Relaxed structures from a DFT study of Sb on Si's site at the perfect 60° dislocation in Si (Fd-3m)

They can include metastable forms and reference structures, such as a clean host or a free molecule. Learned potentials proposed many of the starting structures, and made any amorphous part.

The defect in the dipole's cell (SbSi575, charge +1), relaxed in r2SCAN:
576
Lattice="18.2425 -18.9558 -1.0481 21.6862 18.9558 0.6063 0 0 15.3992" pbc="T T T"
Si 23.812 -0.397 -0.182
Si 25.943 0.467 -0.178
Si 17.621 -2.762 -0.062
Si 19.825 -16.201 0.009
Si 22.11 -15.404 0.022
Si 15.473 -3.599 0.006
Si 22.086 -3.562 -0.03
Si 24.288 -2.736 -0.001
Si 15.486 -15.43 0.066
Si 15.637 -13.08 0.134
Si 22.273 -13.036 0.071
Si 17.843 -12.251 0.088
Si 24.547 -12.275 0.112
Si 17.888 -9.892 0.106
Si 24.59 -9.88 0.109
Si 20.098 -9.088 0.082
Si 13.498 -6.833 0.144
Si 20.043 -6.725 0.05
Si 26.836 -6.656 0.127
Si 15.639 -5.951 0.086
Si 22.253 -5.927 0.05
Si 11.298 -3.181 0.141
Si 13.54 -9.151 0.174
Si 26.847 -9.082 0.169
Si 29.088 -5.765 0.193
Si 29.098 -3.308 0.175
Si 11.34 -9.88 0.342
Si 10.892 -0.933 0.33
Si 31.547 -2.622 0.359
Si 9.128 -6.143 0.481
Si 38.804 -0.424 0.514
Si 32.239 -0.315 0.45
Si 34.514 0.403 0.519
Si 6.914 -6.784 0.603
Si 9.144 -3.858 0.586
Si 34.953 2.738 0.729
Si 4.994 -2.748 0.755
Si 30.794 3.847 0.897
Si 33.025 6.771 0.879
Si 5.437 -0.413 0.968
Si 7.711 0.307 1.038
Si 1.152 0.412 0.974
Si 30.81 6.132 1.001
Si 29.048 0.918 1.15
Si 8.4 2.616 1.133
Si 28.597 9.867 1.14
Si 28.639 3.166 1.337
Si 10.841 3.284 1.342
Si 10.841 5.737 1.298
Si 26.437 6.82 1.336
Si 13.093 9.045 1.323
Si 26.398 9.138 1.308
Si 24.305 13.067 1.349
Si 17.676 5.91 1.433
Si 24.293 5.945 1.396
Si 13.096 6.623 1.363
Si 19.887 6.709 1.431
Si 19.838 9.072 1.401
Si 15.347 9.854 1.376
Si 22.048 9.878 1.375
Si 15.398 12.249 1.379
Si 22.099 12.237 1.395
Si 17.672 13.018 1.414
Si 24.462 15.418 1.418
Si 15.62 2.723 1.495
Si 22.304 2.751 1.542
Si 17.827 3.545 1.514
Si 24.451 3.594 1.477
Si 17.854 15.385 1.474
Si 20.134 16.188 1.479
Si 13.973 -0.459 1.673
Si 20.531 -0.412 1.726
Si 16.11 0.386 1.662
Si 22.706 0.409 1.735
Si 27.183 -0.285 1.755
Si 18.76 -15.399 1.945
Si 18.746 -3.57 1.88
Si 25.535 -3.5 1.945
Si 14.373 -2.809 1.925
Si 20.927 -2.76 1.871
Si 16.524 -16.236 1.969
Si 18.929 -13.039 2.002
Si 21.168 -12.24 1.996
Si 21.217 -9.872 2.006
Si 16.794 -9.099 2.036
Si 23.454 -9.083 2.023
Si 16.734 -6.746 2.011
Si 23.414 -6.703 1.986
Si 18.917 -5.93 1.967
Si 25.648 -5.885 2.025
Si 12.362 -3.909 2.046
Si 27.775 -2.602 2.015
Si 14.576 -12.262 2.067
Si 14.61 -9.926 2.095
Si 27.974 -9.926 2.112
Si 30.232 -6.624 2.14
Si 12.434 -6.191 2.122
Si 32.521 -5.881 2.245
Si 10.237 -9.163 2.305
Si 32.645 -3.495 2.288
Si 34.995 -2.759 2.349
Si 31.17 0.716 2.268
Si 10.229 -6.863 2.366
Si 35.508 -0.429 2.439
Si 8.127 -2.953 2.546
Si 37.777 0.382 2.456
Si 5.866 -5.964 2.551
Si 5.941 -3.638 2.648
Si 33.958 3.616 2.671
Si 10.846 -0.9 2.775
Si 31.753 2.94 2.762
Si 34.056 5.946 2.775
Si 2.195 -0.399 2.899
Si 4.482 0.404 2.937
Si 8.569 -0.671 2.958
Si 4.954 2.741 2.994
Si 29.716 6.83 2.976
Si 29.698 9.132 3.036
Si 7.3 3.462 3.06
Si 7.419 5.853 3.093
Si 27.55 6.052 3.242
Si 9.708 6.594 3.198
Si 11.962 9.896 3.221
Si 25.309 9.936 3.226
Si 12.149 2.621 3.322
Si 14.288 5.871 3.308
Si 16.521 6.688 3.345
Si 23.187 6.734 3.318
Si 16.485 9.068 3.311
Si 23.137 9.086 3.294
Si 18.723 9.857 3.326
Si 18.778 12.225 3.337
Si 25.346 12.262 3.259
Si 21.018 13.028 3.331
Si 25.555 2.805 3.414
Si 14.395 3.489 3.385
Si 21.17 3.56 3.446
Si 27.644 3.727 3.369
Si 21.005 5.918 3.362
Si 21.2 15.388 3.393
Si 23.441 16.219 3.373
Si 12.688 0.303 3.502
Si 18.989 2.748 3.461
Si 17.216 -0.425 3.629
Si 19.378 0.401 3.621
Si 23.921 -0.387 3.68
Si 26.086 0.496 3.679
Si 22.1 -3.556 3.813
Si 17.626 -2.768 3.794
Si 24.313 -2.736 3.835
Si 19.824 -16.197 3.859
Si 15.468 -15.431 3.901
Si 22.106 -15.396 3.87
Si 22.271 -13.03 3.919
Si 17.841 -12.252 3.935
Si 20.099 -9.087 3.929
Si 20.045 -6.722 3.896
Si 15.638 -5.958 3.941
Si 22.257 -5.923 3.896
Si 15.482 -3.604 3.851
Si 11.221 -3 3.856
Si 15.63 -13.077 3.972
Si 24.545 -12.269 3.958
Si 17.887 -9.892 3.954
Si 24.591 -9.877 3.956
Si 26.846 -9.079 4.015
Si 13.51 -6.874 4.049
Si 26.837 -6.653 3.969
Si 29.086 -5.763 4.031
Si 29.082 -3.313 3.976
Si 13.543 -9.184 4.053
Si 11.337 -9.905 4.197
Si 31.507 -2.635 4.19
Si 32.064 -0.3 4.206
Si 9.137 -6.098 4.319
Si 34.408 0.412 4.324
Si 6.924 -6.756 4.445
Si 9.136 -3.8 4.411
Si 38.811 -0.431 4.366
Si 5.021 -2.749 4.621
Si 34.926 2.736 4.561
Si 33.015 6.743 4.737
Si 1.138 0.418 4.817
Si 30.802 3.786 4.77
Si 5.539 -0.424 4.858
Si 30.801 6.085 4.862
Si 7.882 0.287 4.976
Si 8.434 2.623 4.993
Si 28.601 9.891 4.984
Si 26.425 6.86 5.131
Si 26.395 9.17 5.128
Si 10.856 3.294 5.2
Si 10.848 5.744 5.15
Si 24.294 5.951 5.236
Si 13.098 6.632 5.211
Si 13.09 9.057 5.166
Si 15.345 9.858 5.226
Si 22.05 9.878 5.227
Si 22.101 12.237 5.247
Si 15.396 12.251 5.225
Si 24.311 13.063 5.21
Si 15.61 2.721 5.342
Si 28.716 2.988 5.322
Si 24.44 3.599 5.321
Si 17.674 5.906 5.284
Si 19.886 6.706 5.284
Si 19.838 9.07 5.252
Si 17.669 13.015 5.263
Si 17.841 15.38 5.313
Si 24.48 15.417 5.281
Si 20.124 16.185 5.324
Si 22.296 2.758 5.382
Si 17.824 3.539 5.365
Si 13.841 -0.505 5.496
Si 16.006 0.374 5.497
Si 22.703 0.414 5.544
Si 20.542 -0.413 5.554
Si 18.75 -3.574 5.73
Si 20.929 -2.761 5.712
Si 27.244 -0.311 5.67
Si 16.508 -16.232 5.811
Si 18.752 -15.403 5.793
Si 21.165 -12.243 5.847
Si 23.41 -6.708 5.834
Si 18.925 -5.932 5.817
Si 12.29 -3.74 5.809
Si 25.53 -3.511 5.789
Si 14.375 -2.813 5.763
Si 27.776 -2.634 5.835
Si 18.924 -13.042 5.851
Si 14.594 -12.276 5.922
Si 21.213 -9.875 5.855
Si 16.799 -9.097 5.886
Si 23.452 -9.088 5.872
Si 16.742 -6.743 5.862
Si 12.386 -6.065 5.938
Si 25.644 -5.893 5.871
Si 14.628 -9.95 5.955
Si 27.974 -9.921 5.958
Si 30.231 -6.616 5.981
Si 10.24 -9.146 6.145
Si 32.519 -5.87 6.089
Si 32.644 -3.479 6.121
Si 10.221 -6.843 6.206
Si 34.993 -2.753 6.188
Si 35.467 -0.417 6.245
Si 31.37 0.66 6.221
Si 37.756 0.386 6.284
Si 5.884 -5.959 6.407
Si 8.188 -2.952 6.42
Si 29.091 0.886 6.399
Si 5.985 -3.629 6.512
Si 34.002 3.625 6.534
Si 31.815 2.941 6.634
Si 34.074 5.951 6.63
Si 2.175 -0.395 6.727
Si 4.443 0.416 6.746
Si 4.953 2.747 6.835
Si 29.708 6.851 6.814
Si 8.771 -0.728 6.916
Si 7.3 3.477 6.9
Si 7.418 5.864 6.937
Si 29.701 9.15 6.876
Si 9.708 6.601 7.045
Si 27.573 3.897 7.132
Si 27.502 6.179 7.058
Si 23.143 9.086 7.145
Si 11.962 9.902 7.069
Si 25.327 9.911 7.086
Si 25.364 12.248 7.115
Si 12.151 2.59 7.18
Si 25.551 2.815 7.245
Si 14.392 3.478 7.236
Si 14.284 5.862 7.155
Si 21.014 5.917 7.213
Si 16.517 6.684 7.195
Si 23.198 6.733 7.169
Si 16.483 9.064 7.157
Si 18.72 9.855 7.175
Si 18.775 12.222 7.184
Si 21.014 13.025 7.18
Si 21.192 15.384 7.234
Si 23.427 16.224 7.212
Si 18.993 2.747 7.311
Si 21.176 3.557 7.298
Si 17.216 -0.421 7.444
Si 12.751 0.276 7.425
Si 23.808 -0.395 7.511
Si 19.39 0.4 7.451
Si 25.938 0.47 7.477
Si 17.621 -2.762 7.637
Si 19.825 -16.201 7.707
Si 22.11 -15.404 7.72
Si 20.042 -6.725 7.749
Si 22.253 -5.928 7.745
Si 15.473 -3.599 7.706
Si 22.083 -3.563 7.657
Si 24.283 -2.735 7.663
Si 15.485 -15.43 7.764
Si 15.637 -13.08 7.833
Si 22.273 -13.036 7.769
Si 17.843 -12.251 7.787
Si 24.547 -12.275 7.81
Si 17.887 -9.892 7.805
Si 24.59 -9.88 7.806
Si 20.098 -9.088 7.78
Si 13.498 -6.834 7.844
Si 26.836 -6.657 7.814
Si 15.639 -5.951 7.785
Si 29.099 -3.308 7.795
Si 11.298 -3.181 7.842
Si 13.539 -9.151 7.873
Si 26.847 -9.083 7.864
Si 29.087 -5.764 7.879
Si 11.34 -9.88 8.041
Si 31.546 -2.62 8.046
Si 10.892 -0.933 8.03
Si 32.236 -0.312 8.142
Si 9.128 -6.143 8.181
Si 38.804 -0.424 8.207
Si 34.512 0.403 8.213
Si 6.914 -6.784 8.303
Si 9.144 -3.858 8.287
Si 34.951 2.738 8.427
Si 4.994 -2.748 8.454
Si 30.795 3.847 8.593
Si 33.025 6.771 8.578
Si 5.437 -0.413 8.667
Si 7.711 0.308 8.737
Si 1.153 0.412 8.67
Si 30.81 6.132 8.7
Si 29.045 0.923 8.843
Si 8.401 2.617 8.832
Si 28.597 9.867 8.84
Si 28.64 3.17 9.037
Si 10.841 3.285 9.04
Si 10.841 5.737 8.994
Si 26.437 6.82 9.036
Si 13.093 9.045 9.004
Si 26.398 9.137 9.007
Si 24.305 13.067 9.048
Si 17.677 5.91 9.131
Si 24.294 5.941 9.094
Si 13.096 6.623 9.056
Si 19.887 6.709 9.13
Si 19.838 9.071 9.099
Si 15.346 9.856 9.072
Si 22.049 9.877 9.075
Si 22.099 12.236 9.094
Si 15.397 12.251 9.066
Si 17.672 13.018 9.11
Si 17.854 15.385 9.149
Si 24.462 15.418 9.116
Si 15.621 2.722 9.194
Si 22.304 2.753 9.24
Si 17.828 3.545 9.214
Si 24.453 3.589 9.172
Si 20.134 16.188 9.169
Si 13.973 -0.46 9.373
Si 20.53 -0.412 9.424
Si 27.149 -0.233 9.427
Si 16.111 0.386 9.361
Si 22.704 0.41 9.429
Si 27.666 -2.552 9.523
Si 18.762 -15.399 9.644
Si 18.748 -3.57 9.578
Si 25.48 -3.512 9.624
Si 14.373 -2.809 9.625
Si 20.929 -2.76 9.566
Si 16.527 -16.234 9.667
Si 18.929 -13.039 9.7
Si 21.168 -12.241 9.695
Si 21.215 -9.873 9.704
Si 16.794 -9.099 9.735
Si 23.453 -9.087 9.72
Si 16.734 -6.746 9.711
Si 23.408 -6.708 9.683
Si 18.918 -5.93 9.666
Si 25.644 -5.895 9.712
Si 12.362 -3.909 9.746
Si 14.577 -12.261 9.766
Si 14.61 -9.925 9.794
Si 27.972 -9.931 9.806
Si 30.248 -6.653 9.805
Si 12.434 -6.191 9.822
Si 32.532 -5.891 9.945
Si 32.692 -3.505 9.945
Si 10.236 -9.164 10.004
Si 35.028 -2.759 10.036
Si 31.171 0.718 9.962
Si 10.229 -6.864 10.066
Si 35.517 -0.424 10.129
Si 8.126 -2.953 10.246
Si 37.784 0.384 10.151
Si 5.866 -5.964 10.251
Si 5.94 -3.638 10.348
Si 33.958 3.617 10.369
Si 10.846 -0.9 10.475
Si 31.751 2.944 10.461
Si 34.056 5.947 10.474
Si 2.193 -0.399 10.597
Si 4.481 0.403 10.636
Si 8.569 -0.671 10.658
Si 4.954 2.74 10.693
Si 29.716 6.829 10.676
Si 29.698 9.132 10.736
Si 7.3 3.46 10.759
Si 7.418 5.851 10.791
Si 27.55 6.052 10.942
Si 9.707 6.59 10.895
Si 11.968 9.874 10.911
Si 25.309 9.936 10.926
Si 12.149 2.621 11.021
Si 14.287 5.872 11.004
Si 16.521 6.688 11.044
Si 23.189 6.73 11.018
Si 16.485 9.067 11.007
Si 23.137 9.084 10.994
Si 18.723 9.857 11.024
Si 18.779 12.225 11.033
Si 25.346 12.262 10.959
Si 21.019 13.028 11.029
Si 25.553 2.809 11.116
Si 14.395 3.49 11.083
Si 21.171 3.56 11.146
Si 27.644 3.726 11.069
Si 21.006 5.918 11.062
Si 21.198 15.388 11.087
Si 23.44 16.219 11.07
Si 12.689 0.303 11.202
Si 18.989 2.748 11.16
Si 17.217 -0.425 11.329
Si 19.379 0.401 11.322
Si 23.908 -0.384 11.379
Si 26.07 0.497 11.382
Si 22.093 -3.557 11.513
Si 17.629 -2.768 11.494
Si 24.303 -2.731 11.535
Si 19.824 -16.198 11.559
Si 15.48 -15.422 11.6
Si 22.105 -15.399 11.57
Si 22.268 -13.034 11.619
Si 17.844 -12.249 11.634
Si 20.099 -9.086 11.628
Si 20.044 -6.722 11.596
Si 15.638 -5.958 11.641
Si 22.257 -5.924 11.596
Si 15.484 -3.604 11.55
Si 11.22 -3 11.555
Si 15.634 -13.071 11.671
Si 24.541 -12.278 11.658
Si 17.888 -9.89 11.653
Si 24.581 -9.888 11.655
Si 26.838 -9.105 11.715
Si 13.511 -6.874 11.748
Si 26.801 -6.686 11.67
Si 29.089 -5.947 11.736
Sb 29.111 -3.284 11.657
Si 13.543 -9.184 11.753
Si 11.337 -9.904 11.897
Si 31.746 -2.583 11.9
Si 32.113 -0.238 11.908
Si 9.137 -6.098 12.018
Si 34.449 0.434 12.026
Si 6.923 -6.757 12.145
Si 9.136 -3.8 12.111
Si 38.813 -0.43 12.065
Si 5.018 -2.749 12.321
Si 34.939 2.755 12.262
Si 33.016 6.743 12.436
Si 1.14 0.417 12.516
Si 30.801 3.787 12.472
Si 5.538 -0.424 12.558
Si 30.801 6.086 12.563
Si 7.881 0.287 12.675
Si 8.433 2.623 12.693
Si 28.6 9.891 12.684
Si 10.847 5.743 12.849
Si 26.424 6.86 12.831
Si 26.395 9.17 12.827
Si 10.856 3.293 12.899
Si 24.295 5.948 12.938
Si 13.099 6.628 12.91
Si 13.094 9.052 12.865
Si 15.349 9.852 12.925
Si 22.05 9.878 12.926
Si 15.405 12.244 12.924
Si 22.101 12.238 12.946
Si 24.311 13.063 12.909
Si 15.61 2.723 13.041
Si 28.715 2.989 13.024
Si 24.442 3.595 13.029
Si 17.673 5.907 12.983
Si 19.886 6.706 12.983
Si 19.838 9.07 12.951
Si 17.676 13.012 12.962
Si 17.851 15.377 13.012
Si 24.477 15.417 12.981
Si 20.13 16.185 13.023
Si 22.296 2.758 13.084
Si 17.824 3.539 13.065
Si 13.841 -0.505 13.196
Si 16.007 0.375 13.197
Si 20.542 -0.413 13.257
Si 22.703 0.414 13.251
Si 18.753 -3.573 13.432
Si 20.933 -2.76 13.419
Si 27.226 -0.276 13.391
Si 16.512 -16.23 13.512
Si 18.754 -15.402 13.494
Si 21.165 -12.244 13.547
Si 23.405 -6.711 13.536
Si 18.926 -5.931 13.518
Si 12.29 -3.74 13.509
Si 25.489 -3.521 13.505
Si 14.376 -2.813 13.463
Si 18.925 -13.042 13.551
Si 14.596 -12.274 13.623
Si 21.212 -9.876 13.556
Si 16.8 -9.096 13.586
Si 23.451 -9.091 13.573
Si 16.743 -6.742 13.562
Si 12.386 -6.065 13.637
Si 25.641 -5.901 13.583
Si 14.628 -9.949 13.655
Si 27.972 -9.928 13.664
Si 30.247 -6.648 13.718
Si 27.685 -2.586 13.7
Si 10.24 -9.145 13.845
Si 32.533 -5.883 13.791
Si 10.221 -6.843 13.905
Si 32.695 -3.493 13.87
Si 35.028 -2.753 13.9
Si 31.378 0.664 13.932
Si 35.479 -0.412 13.953
Si 37.765 0.388 13.987
Si 5.883 -5.959 14.107
Si 8.187 -2.952 14.119
Si 29.097 0.889 14.103
Si 5.984 -3.629 14.212
Si 34.004 3.628 14.236
Si 31.816 2.947 14.337
Si 34.074 5.953 14.331
Si 2.173 -0.395 14.428
Si 4.442 0.415 14.446
Si 4.952 2.746 14.535
Si 29.708 6.85 14.515
Si 8.77 -0.728 14.616
Si 7.3 3.475 14.6
Si 7.417 5.861 14.638
Si 29.701 9.15 14.576
Si 9.707 6.596 14.747
Si 27.572 3.897 14.835
Si 27.502 6.178 14.758
Si 23.143 9.086 14.844
Si 11.968 9.877 14.779
Si 25.327 9.911 14.786
Si 25.364 12.248 14.814
Si 12.151 2.59 14.88
Si 14.392 3.479 14.937
Si 14.284 5.864 14.858
Si 21.014 5.917 14.913
Si 16.517 6.683 14.895
Si 23.197 6.734 14.868
Si 16.483 9.062 14.86
Si 18.72 9.854 14.875
Si 18.776 12.222 14.887
Si 21.014 13.025 14.88
Si 21.19 15.385 14.938
Si 23.425 16.224 14.913
Si 18.993 2.748 15.01
Si 25.552 2.812 14.958
Si 21.176 3.557 15
Si 17.216 -0.42 15.145
Si 12.751 0.276 15.124
Si 19.39 0.4 15.153
